Relaxed crystal structures

ZnPdO3 (R-3), relaxed in HSE06:
{"group": "R-3", "cell": {"a": 5.129, "c": 13.913}, "sites": [["Zn", "6c", 0, 0, 0.3683], ["Pd", "6c", 0, 0, 0.16], ["O", "18f", 0.3128, 0.0165, 0.2462]]}

ZnPdO3 (R-3), relaxed in r2SCAN:
{"group": "R-3", "cell": {"a": 5.153, "c": 13.816}, "sites": [["Zn", "6c", 0, 0, 0.3672], ["Pd", "6c", 0, 0, 0.1591], ["O", "18f", 0.3118, 0.0143, 0.2481]]}

ZnO (P3m1), relaxed in HSE06:
{"group": "P3m1", "cell": {"a": 3.228, "c": 20.867}, "sites": [["Zn", "1a", 0, 0, 0.0387], ["Zn", "1b", "1/3", "2/3", 0.1564], ["Zn", "1c", "2/3", "1/3", 0.2821], ["Zn", "1b", "1/3", "2/3", 0.4081], ["Zn", "1c", "2/3", "1/3", 0.534], ["Zn", "1b", "1/3", "2/3", 0.66], ["Zn", "1c", "2/3", "1/3", 0.786], ["Zn", "1b", "1/3", "2/3", 0.9122], ["O", "1b", "1/3", "2/3", 0.0073], ["O", "1c", "2/3", "1/3", 0.1226], ["O", "1b", "1/3", "2/3", 0.251], ["O", "1c", "2/3", "1/3", 0.3769], ["O", "1b", "1/3", "2/3", 0.5029], ["O", "1c", "2/3", "1/3", 0.6289], ["O", "1b", "1/3", "2/3", 0.7549], ["O", "1c", "2/3", "1/3", 0.8809]]}

Zn28PdO30 (Cm), relaxed in HSE06:
{"group": "Cm", "cell": {"a": 5.652, "b": 9.555, "c": 26.081, "beta": 90.83}, "sites": [["Zn", "2a", 0, 0, 0], ["Zn", "2a", 0.0087, 0, 0.2038], ["Zn", "2a", 0.0219, 0, 0.4046], ["Zn", "2a", 0.034, 0, 0.6072], ["Zn", "2a", 0.6737, 0, 0.1031], ["Zn", "2a", 0.6842, 0, 0.3041], ["Zn", "2a", 0.6991, 0, 0.5053], ["Zn", "2a", 0.7196, 0, 0.708], ["Zn", "4b", 0.0081, 0.3334, 0.2033], ["Zn", "4b", 0.0223, 0.3226, 0.8048], ["Zn", "4b", 0.0217, 0.3333, 0.4049], ["Zn", "4b", 0.0359, 0.3339, 0.6056], ["Zn", "4b", 0.1699, 0.1666, 0.1026], ["Zn", "4b", 0.1847, 0.1669, 0.3042], ["Zn", "4b", 0.1975, 0.1661, 0.5056], ["Zn", "4b", 0.2077, 0.1621, 0.7062], ["Zn", "4b", 0.3205, 0.3338, 0.8972], ["Zn", "4b", 0.4931, 0.1632, 0.0031], ["Pd", "2a", 0.3302, 0, 0.8867], ["O", "2a", 0.0035, 0, 0.1275], ["O", "2a", 0.008, 0, 0.9229], ["O", "2a", 0.0156, 0, 0.3282], ["O", "2a", 0.0287, 0, 0.5305], ["O", "2a", 0.0436, 0, 0.7283], ["O", "2a", 0.6204, 0, 0.8461], ["O", "2a", 0.6746, 0, 0.0268], ["O", "2a", 0.6802, 0, 0.2277], ["O", "2a", 0.6944, 0, 0.429], ["O", "2a", 0.7045, 0, 0.6312], ["O", "4b", 0.0016, 0.3336, 0.1268], ["O", "4b", 0.0156, 0.3333, 0.3285], ["O", "4b", 0.0292, 0.3335, 0.5294], ["O", "4b", 0.0431, 0.332, 0.7327], ["O", "4b", 0.1638, 0.1677, 0.0262], ["O", "4b", 0.1807, 0.167, 0.2278], ["O", "4b", 0.1937, 0.1665, 0.4291], ["O", "4b", 0.209, 0.168, 0.6301], ["O", "4b", 0.2257, 0.1789, 0.8446], ["O", "4b", 0.4823, 0.1547, 0.9272]]}

Zn38PdO40 (P3m1), relaxed in HSE06:
{"group": "P3m1", "cell": {"a": 6.461, "c": 26.084}, "sites": [["Pd", "1a", 0, 0, 0.0364], ["Zn", "3d", 0.5034, 0.4966, 0.0266], ["Zn", "3d", 0.1691, 0.8309, 0.1205], ["Zn", "3d", 0.8292, 0.1708, 0.2191], ["Zn", "1b", "1/3", "2/3", 0.2199], ["Zn", "3d", 0.1663, 0.8337, 0.3202], ["Zn", "1c", "2/3", "1/3", 0.3189], ["Zn", "3d", 0.8329, 0.1671, 0.4204], ["Zn", "1b", "1/3", "2/3", 0.4207], ["Zn", "3d", 0.1665, 0.8335, 0.521], ["Zn", "1c", "2/3", "1/3", 0.5211], ["Zn", "3d", 0.8334, 0.1666, 0.6216], ["Zn", "1b", "1/3", "2/3", 0.6215], ["Zn", "3d", 0.1669, 0.8331, 0.7223], ["Zn", "1c", "2/3", "1/3", 0.722], ["Zn", "3d", 0.8332, 0.1668, 0.8224], ["Zn", "1b", "1/3", "2/3", 0.8237], ["Zn", "3d", 0.1649, 0.8351, 0.9234], ["Zn", "1c", "2/3", "1/3", 0.9232], ["O", "3d", 0.1623, 0.8377, -0.0003], ["O", "1c", "2/3", "1/3", -0.001], ["O", "3d", 0.8572, 0.1428, 0.0808], ["O", "1b", "1/3", "2/3", 0.0908], ["O", "3d", 0.1664, 0.8336, 0.1939], ["O", "1c", "2/3", "1/3", 0.1978], ["O", "3d", 0.8344, 0.1656, 0.2956], ["O", "1b", "1/3", "2/3", 0.2951], ["O", "3d", 0.1668, 0.8332, 0.3962], ["O", "1c", "2/3", "1/3", 0.3955], ["O", "3d", 0.8332, 0.1668, 0.4966], ["O", "1b", "1/3", "2/3", 0.4968], ["O", "3d", 0.1666, 0.8334, 0.5972], ["O", "1c", "2/3", "1/3", 0.5973], ["O", "3d", 0.8335, 0.1665, 0.6978], ["O", "1b", "1/3", "2/3", 0.6976], ["O", "3d", 0.1672, 0.8328, 0.7984], ["O", "1c", "2/3", "1/3", 0.798], ["O", "3d", 0.8332, 0.1668, 0.8984], ["O", "1b", "1/3", "2/3", 0.9004]]}

Zn35Pd2O39 (P3), relaxed in HSE06:
{"group": "P3", "cell": {"a": 5.562, "c": 33.313}, "sites": [["Pd", "1a", 0, 0, 0.0302], ["Pd", "1b", "1/3", "2/3", 0.0899], ["Zn", "1c", "2/3", "1/3", 0.032], ["Zn", "1b", "1/3", "2/3", 0.0123], ["Zn", "3d", 0.7024, 0.0341, 0.1464], ["Zn", "3d", 0.3337, -0.0057, 0.2257], ["Zn", "3d", 0.6677, 0.001, 0.305], ["Zn", "3d", 0.3333, -0.0002, 0.3843], ["Zn", "3d", 0.6667, 0, 0.4636], ["Zn", "3d", 0.3333, 0, 0.5429], ["Zn", "3d", 0.6666, 0, 0.6222], ["Zn", "3d", 0.3332, 0.0002, 0.7015], ["Zn", "3d", 0.6647, -0.0012, 0.7808], ["Zn", "1a", 0, 0, 0.8585], ["Zn", "1b", "1/3", "2/3", 0.8624], ["Zn", "1c", "2/3", "1/3", 0.86], ["Zn", "3d", 0.3286, 0.0095, 0.9399], ["O", "3d", 0.3157, 0.0224, -0.0013], ["O", "3d", 0.6447, 0.9696, 0.0576], ["O", "3d", 0.336, 0.9635, 0.1287], ["O", "3d", 0.6744, 0.0072, 0.2058], ["O", "3d", 0.3334, -0.0013, 0.285], ["O", "3d", 0.6669, 0.0002, 0.3643], ["O", "3d", 0.3333, 0, 0.4436], ["O", "3d", 0.6667, 0, 0.5229], ["O", "3d", 0.3333, 0, 0.6022], ["O", "3d", 0.6664, -0.0001, 0.6815], ["O", "3d", 0.3328, 0.0008, 0.7608], ["O", "3d", 0.662, -0.0029, 0.8403], ["O", "1a", 0, 0, 0.9172], ["O", "1b", "1/3", "2/3", 0.9229], ["O", "1c", "2/3", "1/3", 0.9194]]}

Zn28PdO30 (P3), relaxed in r2SCAN:
{"group": "P3", "cell": {"a": 5.571, "c": 25.948}, "sites": [["Pd", "1a", 0, 0, 0.0355], ["Zn", "1b", "1/3", "2/3", 0.0185], ["Zn", "3d", 0.3619, 0.013, 0.1137], ["Zn", "3d", 0.6697, -0.0018, 0.2147], ["Zn", "3d", 0.3342, 0.0003, 0.3159], ["Zn", "3d", 0.6668, -0.0001, 0.417], ["Zn", "3d", 0.3334, 0, 0.5182], ["Zn", "3d", 0.6666, 0, 0.6194], ["Zn", "3d", 0.3331, 0, 0.7206], ["Zn", "3d", 0.665, -0.0003, 0.8217], ["Zn", "3d", 0.3311, 0.0061, 0.9232], ["O", "3d", 0.2883, 0.9744, -0.0023], ["O", "3d", 0.6836, -0.0114, 0.0885], ["O", "3d", 0.339, 0.002, 0.1893], ["O", "3d", 0.6673, -0.0004, 0.2904], ["O", "3d", 0.3335, 0.0001, 0.3916], ["O", "3d", 0.6667, 0, 0.4928], ["O", "3d", 0.3333, 0, 0.594], ["O", "3d", 0.6664, 0, 0.6951], ["O", "3d", 0.3322, 0.0002, 0.7963], ["O", "3d", 0.66, -0.0017, 0.8974]]}

Zn28PdO30 (P31m), relaxed in r2SCAN:
{"group": "P31m", "cell": {"a": 5.534, "c": 26.058}, "sites": [["Zn", "2b", "1/3", "2/3", 0], ["Zn", "2b", "1/3", "2/3", 0.0953], ["Zn", "3c", 0.3234, 0, 0.1932], ["Zn", "3c", 0.3334, 0, 0.5974], ["Zn", "3c", 0.3337, 0, 0.3954], ["Zn", "3c", 0.335, 0, 0.7994], ["Zn", "3c", 0.6667, 0, 0.4964], ["Zn", "3c", 0.667, 0, 0.6984], ["Zn", "3c", 0.6685, 0, 0.2944], ["Zn", "3c", 0.6754, 0, 0.9006], ["Pd", "1a", 0, 0, 0.0201], ["O", "1a", 0, 0, 0.1699], ["O", "2b", "1/3", "2/3", 0.1674], ["O", "3c", 0.3334, 0, 0.4715], ["O", "3c", 0.3336, 0, 0.6735], ["O", "3c", 0.3355, 0, 0.0575], ["O", "3c", 0.336, 0, 0.2694], ["O", "3c", 0.3403, 0, 0.8755], ["O", "3c", 0.6671, 0, 0.3705], ["O", "3c", 0.6667, 0, 0.5725], ["O", "3c", 0.668, 0, 0.7745], ["O", "3c", 0.69, 0, 0.9763]]}

Zn29PdO30 (Cm), relaxed in r2SCAN:
{"group": "Cm", "cell": {"a": 5.671, "b": 9.527, "c": 26.196, "beta": 91.69}, "sites": [["Pd", "2a", 0.0099, 0, 0.038], ["Zn", "4b", 0.0526, 0.3348, 0.0175], ["Zn", "2a", 0.2876, 0, 0.1223], ["Zn", "4b", 0.2808, 0.3338, 0.1185], ["Zn", "2a", 0.6197, 0, 0.2185], ["Zn", "4b", 0.6152, 0.3321, 0.2199], ["Zn", "2a", 0.3017, 0, 0.319], ["Zn", "4b", 0.3002, 0.3338, 0.3196], ["Zn", "2a", 0.6436, 0, 0.4195], ["Zn", "4b", 0.6443, 0.3336, 0.4193], ["Zn", "2a", 0.3279, 0, 0.5194], ["Zn", "4b", 0.328, 0.3333, 0.5193], ["Zn", "2a", 0.6713, 0, 0.6194], ["Zn", "4b", 0.6714, 0.3334, 0.6192], ["Zn", "2a", 0.3547, 0, 0.7194], ["Zn", "4b", 0.3556, 0.3331, 0.7191], ["Zn", "2a", 0.6989, 0, 0.8184], ["Zn", "4b", 0.6986, 0.3327, 0.8195], ["Zn", "2a", 0.3799, 0, 0.9188], ["Zn", "4b", 0.3825, 0.3365, 0.9194], ["O", "2a", 0.4107, 0, 0.9918], ["O", "4b", 0.8841, 0.1648, -0.0044], ["O", "2a", 0.5993, 0, 0.0974], ["O", "4b", 0.1035, 0.164, 0.0917], ["O", "2a", 0.283, 0, 0.1967], ["O", "4b", 0.2857, 0.3317, 0.1938], ["O", "2a", 0.6267, 0, 0.294], ["O", "4b", 0.6252, 0.3329, 0.295], ["O", "2a", 0.3127, 0, 0.3943], ["O", "4b", 0.3123, 0.3335, 0.3948], ["O", "2a", 0.6528, 0, 0.4946], ["O", "4b", 0.653, 0.3334, 0.4945], ["O", "2a", 0.3398, 0, 0.5945], ["O", "4b", 0.3396, 0.3334, 0.5945], ["O", "2a", 0.6799, 0, 0.6946], ["O", "4b", 0.6804, 0.3334, 0.6944], ["O", "2a", 0.3656, 0, 0.7947], ["O", "4b", 0.3677, 0.3329, 0.7943], ["O", "2a", 0.7081, 0, 0.8933], ["O", "4b", 0.7068, 0.3311, 0.8949]]}

Zn2PdO4 (P4122), relaxed in HSE06:
{"group": "P4_122", "cell": {"a": 6.021, "c": 8.439}, "sites": [["Zn", "4a", 0, 0.2372, 0], ["Pd", "4b", 0.5, 0.2496, 0], ["Zn", "4c", 0.2511, 0.2511, 0.375], ["O", "8d", 0.9777, 0.7355, 0.2536], ["O", "8d", 0.5197, 0.2593, 0.2349]]}
